Relaxed structures: amorphous As15Sb10Te42Se33

A learned potential made each cell by melting and quenching, and DFT then relaxed it at 0 K.

A cell of the glass, with its volume free (As14Sb10Se32Te41), relaxed in r2SCAN+rVV10:
97
Lattice="14.6936 0 0 0 14.6936 0 0 0 14.6936" pbc="T T T"
Te 8.356 4.109 0.702
Se 1.034 11.825 0.65
Se 1.445 2.317 0.992
Te 4.21 14.229 1.086
As 6.719 6.075 1.23
Te 10.149 11.228 1.199
Te 13.795 13.815 1.189
Te 2.712 5.933 1.56
Te 11.982 1.517 1.896
Te 14.638 5.855 2.088
Te 9.547 0.257 2.154
As 3.181 3.449 2.218
As 10.37 7.827 2.267
Se 13.497 9.506 2.32
Se 3.987 10.583 2.35
Se 7.962 7.789 2.475
Te 11.323 5.356 2.706
As 2.098 13.792 2.755
Te 7.857 2.365 3.016
Sb 12.045 11.41 3.389
Te 6.453 13.528 3.719
As 2.247 11.517 3.787
Te 5.036 9.023 4.072
Se 3.347 0.477 4.357
Se 5.795 4.281 4.434
Te 7.657 11.22 4.445
Se 2.928 7.523 4.504
Te 1.929 3.19 4.559
Te 0.402 5.565 4.77
Se 10.934 9.638 5.053
Te 8.257 5.005 5.231
Te 11.321 5.601 5.478
Se 13.651 0.141 5.553
Te 7.444 0.659 5.61
Sb 12.134 2.755 5.563
Se 3.679 11.827 5.718
Te 14.338 11.377 5.946
Se 10.359 13.137 5.892
Se 14.607 8.812 5.956
Sb 5.184 2.405 6.2
As 2.595 13.862 6.357
Te 7.744 7.428 6.465
As 2.256 8.731 6.512
As 0.52 1.476 6.751
As 10.397 10.976 6.966
Se 10.282 1.929 7.198
Se 4.181 5.685 7.218
Se 13.874 3.373 7.401
Te 6.701 10.77 7.391
Sb 11.67 14.369 7.794
Te 1.938 6.614 8.04
Se 4.253 14.359 8.027
Se 6.738 3.128 8.173
Te 12.768 11.296 8.203
Te 11.508 7.109 8.493
As 9.493 5.266 8.724
Se 5.062 9.089 8.844
Te 7.346 13.09 8.818
Se 2.831 2.978 8.856
Te 0.527 0.116 9.038
Se 7.61 6.763 8.956
Te 1.746 11.101 9.332
Sb 4.939 4.522 9.43
As 2.96 0.792 9.815
Te 9.858 13.242 9.931
As 3.901 10.182 10.582
Se 12.383 1.79 10.685
Sb 9.767 2.009 10.651
Se 0.223 5.399 10.758
Te 6.141 1.075 10.877
Se 9.519 4.66 11.012
Te 11.802 7.421 11.199
Sb 0.12 7.957 11.219
Te 10.855 10.044 11.444
Te 13.455 13.673 11.396
Se 3.172 8.012 11.517
Te 8.123 9.734 11.615
Te 0.535 11.383 11.812
Se 0.832 2.271 12.206
Te 5.96 13.265 12.182
Te 6.57 2.818 13.128
Se 9.671 1.554 13.212
Sb 0.273 4.705 13.253
Te 4.158 4.177 13.424
Sb 12.284 1.903 13.473
As 2.71 1.927 13.643
Se 7.086 6.816 13.627
Se 12.409 4.486 13.704
Te 2.585 13.08 13.718
Se 14.666 7.762 13.764
Te 12.067 13.054 13.842
Te 3.2 8.807 13.998
Te 5.469 10.353 13.962
As 7.83 9.035 14.146
Se 6.677 13.634 14.518
Se 10.741 7.537 14.637
Sb 12.346 9.686 14.635

A cell of the glass, with its volume free (As16Sb10Se34Te43), relaxed in r2SCAN+rVV10:
103
Lattice="14.902 0 0 0 14.902 0 0 0 14.902" pbc="T T T"
Te 12.428 11.734 0.223
Se 9.716 8.13 0.282
Te 1.033 1.6 0.362
Te 5.435 2.649 0.541
Sb 14.256 6.033 0.743
Se 11.783 0.149 0.949
As 2.944 14.757 0.895
Sb 9.04 14.181 1.124
Te 9.491 3.305 1.184
Te 2.586 3.772 1.152
Sb 12.111 9.105 1.2
Te 6.827 5.187 1.614
Te 1.356 12.747 1.621
Se 4.798 10.059 1.704
Te 6.088 13.646 1.696
Se 4.509 6.307 2.028
Te 11.846 5.75 2.198
Te 8.091 8.044 2.31
Se 9.631 11.829 2.309
Te 0.766 7.742 2.523
Te 13.107 2.297 2.715
As 5.669 1.068 2.867
As 2.999 10.625 2.989
Se 3.295 0.639 3.188
Te 9.156 1.721 3.495
Te 0.066 4.078 3.81
As 11.202 12.854 3.885
Te 14.585 0.087 3.962
Se 12.84 11.113 4.029
Se 10.024 8.402 4.133
Sb 6.545 11.762 4.205
As 12.955 5.602 4.588
Se 14.038 7.724 4.638
Se 3.979 11.971 4.682
Te 3.371 4.203 5.031
Te 6.425 4.238 5.005
Te 9.331 4.135 5.089
Te 6.926 14.309 5.494
Te 6.331 7.757 5.65
Te 3.112 8.15 5.679
Te 0.916 12.699 5.782
Te 11.755 1.755 6.009
Se 10.158 12.242 6.006
Te 9.073 7.123 6.123
Sb 11.513 10.054 6.168
Te 3.039 1.517 6.349
Te 14.581 1.464 6.354
Te 6.648 10.289 6.887
As 13.607 12.964 7.218
Sb 2.673 5.717 7.259
As 6.782 4.456 7.609
Se 13.573 10.592 7.689
Te 2.572 13.799 7.701
Se 2.401 9.434 7.791
Te 14.128 7.374 7.968
Se 13.972 4.827 8.052
Te 6.598 13.433 8.109
As 11.525 4.635 8.199
Se 6.186 2.233 8.338
Se 11.43 2.27 8.524
Se 4.988 5.866 8.486
As 4.226 10.815 8.603
Se 9.99 9.998 8.718
Te 2.228 2.606 8.922
Te 9.149 13.559 9.291
Te 14.619 13.605 9.547
Se 5.32 9.212 10.085
Sb 4.716 3.265 10.207
As 11.884 10.111 10.156
Se 11.22 5.387 10.491
Se 8.272 7.434 10.561
Te 14.473 8.01 10.65
Se 2.452 11.168 10.579
Te 12.186 12.727 10.694
Se 8.514 0.593 10.827
Te 2.113 6.973 10.814
Se 7.668 4.007 11.197
Sb 8.342 9.952 11.255
As 6.028 12.787 11.321
Te 3.683 14.041 11.307
Te 13.968 3.952 11.453
As 10.053 3.679 11.771
Te 1.548 2.689 11.892
As 3.722 9.603 11.858
Se 4.608 1.43 12.116
Se 10.7 9.95 12.305
Sb 7.596 6.145 12.671
As 7.303 14.509 12.687
Te 1.946 5.296 13.207
Se 4.578 5.649 13.151
As 14.273 11.749 13.227
Sb 12.195 0.249 13.329
Se 14.673 14.159 13.256
Te 5.17 11.457 13.438
Se 10.026 5.315 13.536
Se 9.039 13.123 13.605
Te 12.814 3.02 13.773
Te 7.35 9.743 14.01
Se 13.215 7.885 14.1
Se 1.451 11.273 14.461
Se 7.953 1.908 14.599
Se 2.048 7.825 14.684
As 4.416 7.562 14.85

A cell of the glass, with its volume free (As14Sb10Se32Te41), relaxed in r2SCAN+rVV10:
97
Lattice="14.758 0 0 0 14.758 0 0 0 14.758" pbc="T T T"
Se 7.439 9.194 0.012
Te 2.264 2.691 0.052
Se 9.802 2.348 0.333
Te 14.135 2.491 0.294
Se 14.408 14.666 0.265
As 9.829 4.797 0.465
Te 12.413 7.421 0.856
Te 5.136 6.262 0.982
Te 10.437 11.069 1.042
Sb 0.922 10.067 1.112
As 4.737 14.205 1.099
Te 6.463 3.914 1.4
Se 2.891 12.793 1.489
Te 7.1 12.971 1.597
Se 2.988 8.698 1.786
As 11.538 13.252 1.963
Sb 2.425 6.184 2.146
Te 6.482 10.334 2.094
Sb 2.019 0.932 2.794
Se 13.679 12.522 2.812
Te 13.981 6.682 3.084
Te 9.442 7.333 3.133
Se 4.555 0.576 3.236
Te 13.772 9.58 3.181
Sb 8.865 0.98 3.402
Se 10.447 2.973 3.73
Te 10.05 9.944 3.696
Te 6.678 7.182 3.762
Se 2.184 3.335 3.859
Se 10.301 13.546 4.08
Se 2.915 10.349 4.986
Sb 13.1 14.498 5.093
Se 13.274 3.218 5.189
Se 6.028 11.636 5.191
Se 1.098 0.054 5.304
Te 3.846 6.593 5.328
Sb 5.324 4.235 5.827
Se 8.097 1.335 5.853
As 12.877 11.902 5.932
Te 0.718 6.044 6.02
Sb 1.037 2.647 6.07
As 9.901 2.907 6.288
Se 9.386 5.247 6.261
As 0.949 9.692 6.285
Se 6.903 7.923 6.368
Te 9.054 9.237 6.613
As 4.45 10.717 6.77
Te 7.931 11.862 6.848
Se 12.719 8.35 6.926
Se 3.932 2.3 6.987
Se 0.198 11.841 7.13
As 12.298 2.834 7.298
Se 3.415 12.817 7.511
Se 12.675 0.515 7.649
As 13.295 6.096 7.717
Te 11.3 11.898 8.087
Se 6.42 14.555 8.123
Se 5.855 5.065 8.258
Sb 2.297 6.613 8.276
Se 1.982 9.217 8.408
Sb 8.731 5.354 8.805
As 11.632 9.352 8.811
Se 9.145 2.82 8.855
Te 1.213 0.418 9.058
Sb 5.087 2.724 9.34
As 4.965 13.068 9.31
Se 0.652 2.925 9.371
Se -0.001 6.127 9.606
Te 8.514 14.659 9.798
Te 11.332 6.13 10.184
Te 13.8 9.502 10.393
Se 8.514 12.188 10.514
Te 3.466 0.045 10.715
Te 8.349 8.708 10.861
Te 3.092 3.96 10.986
Te 11.805 3.007 11.111
Te 1.485 11.329 11.188
Te 14.036 13.646 11.286
Te 5.808 7.901 11.457
Te 11.004 0.384 11.856
Te 14.421 2.88 11.976
Te 2.397 8.802 12.091
Te 11.719 10.286 12.061
Se 5.341 4.382 12.231
As 10.058 7.225 12.255
Te 5.239 11.824 12.901
Te 8.69 1.443 12.971
Te 7.881 12.418 13.012
As 1.09 14.548 13.066
Te 8.295 5.576 13.245
Te 12.887 12.256 13.557
As 5.285 9.242 13.712
Se 1.948 12.287 13.676
Te 0.08 8.209 13.794
Te 5.316 2.457 14.046
Se 12.017 5.283 14.24
Te 1.368 5.59 14.27

A cell of the glass, with its volume free (As16Sb10Se34Te43), relaxed in r2SCAN+rVV10:
103
Lattice="14.9023 0 0 0 14.9023 0 0 0 14.9023" pbc="T T T"
Te 7.237 12.607 0.115
Te 3.617 5.751 0.197
Te 1.346 3.063 0.293
Te 14.794 7.796 0.517
Se 11.482 13.962 0.523
Se 5.53 2.401 0.574
Sb 10.52 3.491 0.574
As 10.15 10.48 0.555
Te 14.217 10.538 0.638
Te 14.234 1.138 0.726
Te 9.205 8.028 0.67
As 3.816 0.781 1.281
Te 2.585 8.116 1.299
Te 0.953 13.921 1.532
As 9.505 14.721 1.617
Se 8.145 11.013 1.921
Se 3.806 11.912 1.914
Se 5.722 7.265 2.35
Te 8.177 4.633 2.496
Te 12.069 10.515 2.468
Te 5.368 13.883 2.601
As 5.68 3.555 2.752
Se 10.672 1.56 2.908
Se 3.112 2.262 3.132
Te 12.765 7.318 3.22
Te 13.379 4.541 3.294
Se 2.28 5.94 3.609
As 6.787 1.515 3.706
Se 7.123 8.389 3.875
Se 1.604 9.833 3.955
As 8.951 2.699 4.233
Se 0.054 0.953 4.427
As 4.263 7.197 4.388
Te 10.725 13.458 4.485
As 14.747 11.29 4.757
Se 2.975 13.281 4.926
Se 10.788 7.506 5
Sb 0.473 7.853 5.329
Te 9.712 11.046 5.264
Sb 2.545 0.973 5.359
Se 5.316 5.332 5.5
Sb 7.648 6.501 5.622
As 14.38 3.729 5.674
Te 2.082 4.358 5.747
Se 5.821 1.37 5.883
Sb 11.192 5.155 6.02
Se 12.052 1.913 6.139
Se 1.171 12.639 6.315
Te 9.469 0.228 6.42
As 13.734 0.205 6.391
Se 13.94 9.818 6.462
Te 5.419 10.232 6.683
Te 6.919 13.978 6.697
Se 13.55 5.687 6.991
Se 2.556 7.526 7.026
Se 7.981 3.659 7.633
As 2.982 9.817 7.599
Te 7.103 8.344 7.771
Te 10.705 10.918 7.813
Se 0.474 1.217 7.878
Te 9.845 5.437 8.613
Te 3.522 13.361 8.734
Te 8.154 11.71 8.831
Sb 10.942 2.127 8.938
Te 2.777 3.295 9.112
Se 4.701 4.959 9.303
Se 12.246 14.697 9.338
Te 11.974 7.616 9.405
Se 5.714 1.18 9.714
Se 0.792 7.261 9.818
Se 13.097 3.216 9.922
Se 0.34 10.786 9.885
As 9.005 13.967 9.942
As 14.174 1.06 10.034
Sb 6.899 3.513 9.993
Te 3.904 9.333 10.016
Te 1.255 13.147 10.333
Te 5.432 12.473 10.536
Se 9.491 2.074 11.225
Te 13.734 6.493 11.23
Te 10.16 8.753 11.215
As 1.57 9.099 11.213
Sb 12.361 11.92 11.224
As 6.912 14.638 11.22
Te 2.876 1.945 11.504
Te 6.157 6.906 11.905
Se 9.904 13.029 12.024
Te 3.536 5.73 12.385
Se 1.055 3.475 12.672
Se 13.649 13.483 12.749
Te 10.144 4.727 12.847
Te 7.662 10.937 12.762
Sb 11.17 0.517 13.022
Te 12.106 9.677 12.977
Te 5.46 9.257 13.409
Te 12.682 3.257 13.501
Sb 1.545 13.781 13.639
Te 7.365 5.319 13.731
Se 2.015 11.219 13.675
Se 4.309 14.06 13.709
Te 8.765 1.348 14.398
As 4.326 11.772 14.455
Te 11.407 6.517 14.859

A cell of the glass, with its volume free (As14Sb10Se32Te41), relaxed in r2SCAN+rVV10:
97
Lattice="14.6924 0 0 0 14.6924 0 0 0 14.6924" pbc="T T T"
Te 10.27 2.937 0.024
Te 2.113 7.856 0.071
As 14.604 14.077 0.371
Te 5.405 9.812 0.605
Te 14.215 8.205 0.941
Te 2.485 5.248 1.09
Te 7.288 1.552 1.349
Se 11.32 9.693 1.265
Se 13.763 4.337 1.355
Te 7.562 13.305 1.476
Te 6.805 4.649 1.608
Te 2.86 10.584 1.574
Se 13.839 12.254 1.749
Te 3.226 13.411 1.746
As 4.408 1.797 2.295
Sb 13.3 1.905 2.362
Se 1.91 2.408 2.377
Se 10.736 2.455 2.523
Te 11.101 6.298 2.673
As 9.738 8.633 2.733
Te 6.583 10.281 3.067
Te 12.242 13.633 3.333
Te 14.399 9.025 3.575
As 4.671 14.414 3.724
Te 5.207 3.749 3.859
Te 9.133 4.896 4.08
Te 5.582 7.854 4.073
Te 1.344 3.834 4.395
Se 10.752 9.898 4.501
Sb 13.717 6.57 4.782
Te 13.506 2.589 5.084
Se 2.815 14.669 5.227
Se 10.9 1.1 5.282
Se 13.715 13.238 5.42
Te 7.709 6.899 5.467
Se 9.401 12.721 5.524
As 8.677 10.432 5.614
Se 5.873 12.408 5.915
Te 7.791 1.633 6.236
Te 3.512 2.569 6.308
Se 2.538 11.086 6.274
Te 11.51 7.261 6.444
Se 3.602 5.28 6.746
Se 0.678 7.167 6.79
As 11.162 4.751 7.141
Sb 12.003 14.278 7.147
Sb 7.693 13.654 7.268
Sb 3.805 13.076 7.372
Te 13.719 10.19 7.493
Se 5.665 1.874 7.718
Se 13.949 1.214 7.967
Te 9.119 9.562 8.12
As 5.448 5.509 8.16
Se 5.084 7.88 8.173
As 1.577 10.515 8.403
As 13.694 7.386 8.558
Te 9.15 5.473 8.715
Te 13.056 4.734 9.069
Se 5.294 11.262 9.176
Se 1.231 12.717 9.291
Te 9.983 11.775 9.38
Te 12.91 12.06 9.378
Se 10.025 2.65 9.553
Se 1.697 3.285 9.798
As 7.673 2.644 10.139
Sb 6.377 8.615 10.296
Te 13.287 1.578 10.435
Te 1.124 7.192 10.353
Se 7.532 0.265 10.586
Te 10.802 0.368 10.64
Te 4.635 4.792 10.637
Se 11.446 8.078 10.596
Te 4.162 0.215 10.999
Sb 11.034 5.53 11.083
Se 6.767 6.1 11.264
Sb 4.446 11.533 11.548
Te 0.336 9.473 11.644
Sb 1.378 0.053 11.686
Te 1.573 4.232 12.041
Se 4.403 8.924 11.987
Se 6.903 12.084 12.456
Se 7.788 3.164 12.565
As 12.686 8.671 12.605
Se 13.483 5.195 12.659
Se 12.14 10.999 12.752
As 7.616 0.798 13.025
Te 8.274 8.664 13.281
Se 1.354 2.044 13.499
Se 1.326 12.829 13.54
Se 12.731 14.286 13.456
Te 5.013 0.742 13.578
As 13.01 3.312 14.06
Te 9.738 6.574 14.152
Sb 9.962 11.003 14.18
Te 4.741 4.767 14.338
As 5.632 12.729 14.447
Te 10.507 14.008 14.68

A cell of the glass, with its volume free (As16Sb10Se34Te43), relaxed in r2SCAN+rVV10:
103
Lattice="14.9188 0 0 0 14.9188 0 0 0 14.9188" pbc="T T T"
As 12.12 2.094 0.428
Te 1.797 10.633 0.475
Te 10.22 0.289 0.673
Se 4.379 8.463 0.731
Se 14.351 5.12 1.302
Te 10.656 6.845 1.292
As 1.384 3.627 1.369
Sb 2.07 7.585 1.598
Se 7.929 12.117 1.591
Se 3.19 5.156 1.775
Te 6.201 7.244 2.12
As 9.79 10.551 2.098
Se 3.03 13.495 2.112
Te 6.253 3.41 2.203
Te 13.458 8.998 2.196
Te 7.015 0.859 2.762
Se 9.964 3.488 2.787
Se 14.554 12.753 2.801
Se 11.226 12.314 2.916
As 1.761 11.644 2.978
As 6.395 11.541 3.455
Te 9.166 6.961 3.736
As 4.872 13.61 3.711
Te 13.022 0.997 3.82
Sb 9.64 1.075 3.75
As 13.121 11.097 3.838
Se 3.389 2.026 3.872
Sb 12.285 3.832 3.975
Se 2.956 8.496 4.007
Se 9.114 9.519 4.189
As 4.975 7.322 4.516
Se 8.027 12.763 4.797
As 3.431 4.251 4.899
Te 1.476 0.798 5.041
Te 13.066 7.054 5.082
Se 1.131 4.298 5.596
Se 6.051 9.194 5.622
Se 3.815 12.527 5.598
Te 6.853 4.488 5.68
Sb 0.923 6.929 6.08
Se 11.105 3.83 6.28
Te 8.523 2.197 6.415
Te 13.063 0.692 6.559
Se 0.016 10.023 6.634
Se 6.341 0.733 6.69
Se 10.839 10.456 6.707
Te 13.867 12.843 6.689
As 3.065 14.558 6.779
Se 4.741 3.852 6.966
As 7.373 13.503 7.019
Te 9.885 14.346 7.067
Sb 3.957 9.724 7.163
Sb 12.943 8.647 7.542
Se 3.633 7.198 7.892
As 7.769 10.147 8.083
Te 13.022 4.081 8.338
Te 1.152 13.569 8.351
Se 2.105 2.36 8.545
Se 14.781 6.697 8.509
Te 9.756 6.228 8.684
Te 11.167 11.976 8.689
Se 5.579 10.628 9.049
Te 7.429 7.745 9.113
Te 11.479 1.969 9.406
Te 1.539 10.333 9.36
Te 4.207 1.41 9.761
Se 8.843 11.445 9.864
Sb 2.134 7.559 10.02
Te 7.595 0.89 10.24
Te 6.957 3.561 10.427
Te 12.83 10.173 10.519
As 1.83 2.935 10.842
Se 14.445 4.094 10.76
Se 9.211 4.781 10.766
Se 3.333 4.884 10.818
Te 3.359 13.79 10.753
As 10.566 8.89 11.165
Te 11.897 6.584 11.469
Se 4.525 7.741 11.612
Sb 13.155 1.861 11.653
Te 14.26 12.903 11.724
Te 10.862 14.368 11.702
Te 2.15 10.947 12.042
Te 1.373 14.798 12.441
Te 4.778 10.139 12.499
As 8.652 0.616 12.682
Te 8.01 7.182 12.693
Te 7.568 13.141 12.854
Se 11.629 3.243 13.251
Sb 3.457 5.56 13.388
Te 10.617 10.145 13.448
Se 1.303 7.105 13.503
As 14.449 5.413 13.821
Se 1.792 3.326 13.92
Se 12.719 7.16 13.864
Te 7.919 9.503 14.126
Sb 12.222 13.461 14.109
Te 4.135 0.983 14.151
Te 6.087 2.943 14.341
Te 5.423 13.425 14.613
Se 13.866 0.504 14.69
Te 8.888 5.393 14.695
Te 14.032 10.505 14.815
